Relaxed crystal structures

BaPb2O2Te (P21/m), relaxed in r2SCAN+rVV10:
{"group": "P2_1/m", "cell": {"a": 7.208, "b": 6.157, "c": 7.301, "beta": 103.8}, "sites": [["Ba", "2e", 0.1696, 0.25, 0.435], ["Pb", "2e", 0.0929, 0.25, 0.9129], ["Pb", "2e", 0.6395, 0.25, 0.1919], ["O", "4f", 0.1306, 0.5039, 0.7144], ["Te", "2e", 0.6552, 0.25, 0.7606]]}
